Relaxed point defects in PdGa2Co4Al3 (P4/mmm)

Each is one defect in a periodic cell, named by the atoms that it adds and removes. Nearby atoms may have rearranged, and its site needn't be the most stable one. Unless it was free, the lattice is the bulk crystal's, which may come from another functional.

One Ga vacancy (Al24Co32Ga15Pd8), relaxed in r2SCAN:
79
Lattice="5.8095 -5.6571 0 0 -11.3143 0 0 -22.6286 -14.7289" pbc="T T T"
Pd 2.904 -33.946 -14.726
Pd 5.808 -33.94 -14.709
Pd 0.001 -31.112 -14.725
Pd 2.904 -31.112 -14.725
Pd 5.808 -31.117 -14.709
Pd 2.906 -28.283 -14.709
Pd 2.906 -25.46 -14.709
Pd 0.001 -22.632 -14.726
Ga 4.357 -35.357 -13
Ga 4.272 -32.529 -13.002
Ga 1.452 -29.788 -13.006
Ga 4.357 -29.7 -13
Ga 1.452 -26.872 -13.007
Ga 4.442 -26.871 -13.002
Ga 1.452 -23.955 -13.006
Co 0.004 -28.28 -11.664
Co 2.901 -28.28 -11.664
Co 0.004 -25.463 -11.664
Co 2.901 -25.463 -11.664
Co 2.898 -31.113 -11.631
Co 0.006 -22.63 -11.631
Co 2.898 -22.63 -11.631
Co 0.007 -19.799 -11.631
Al 4.357 -29.7 -10.201
Al 1.452 -26.871 -10.191
Al 4.358 -26.871 -10.194
Al 1.452 -24.044 -10.192
Al 4.357 -24.043 -10.201
Al 1.452 -21.214 -10.232
Al 4.356 -21.214 -10.194
Al 1.452 -18.385 -10.192
Co 5.808 -28.286 -8.789
Co 2.906 -25.457 -8.792
Co 5.808 -25.457 -8.789
Co 2.906 -22.629 -8.789
Co 5.809 -22.629 -8.792
Co 2.906 -19.8 -8.789
Co 5.809 -19.8 -8.792
Co 2.906 -16.972 -8.792
Al 4.357 -26.871 -7.374
Al 1.452 -24.043 -7.374
Al 4.357 -24.043 -7.374
Al 1.452 -21.214 -7.38
Al 4.357 -21.214 -7.374
Al 1.452 -18.386 -7.374
Al 4.357 -18.386 -7.374
Al 1.452 -15.557 -7.374
Co 2.904 -22.628 -5.954
Co 0.001 -19.8 -5.954
Co 2.904 -19.8 -5.954
Co 0 -16.971 -5.953
Co 2.905 -16.971 -5.953
Co 0 -14.143 -5.953
Co 2.905 -14.143 -5.953
Co 0.001 -11.314 -5.954
Al 4.356 -21.214 -4.553
Al 1.452 -18.386 -4.553
Al 4.357 -18.386 -4.553
Al 1.452 -15.557 -4.552
Al 4.358 -15.557 -4.553
Al 1.452 -12.728 -4.553
Al 4.357 -12.729 -4.553
Al 1.452 -9.9 -4.55
Co 5.808 -19.799 -3.077
Co 2.906 -16.972 -3.077
Co 2.906 -14.142 -3.077
Co 0.002 -11.313 -3.083
Co 2.903 -11.313 -3.083
Co 5.808 -11.315 -3.077
Co 0.002 -8.487 -3.083
Co 2.903 -8.487 -3.083
Ga 4.364 -15.557 -1.71
Ga 1.452 -12.724 -1.709
Ga 4.357 -12.729 -1.703
Ga 1.452 -9.9 -1.68
Ga 4.35 -9.9 -1.71
Ga 1.452 -7.076 -1.709
Ga 4.357 -7.072 -1.703
Ga 1.452 -4.243 -1.713
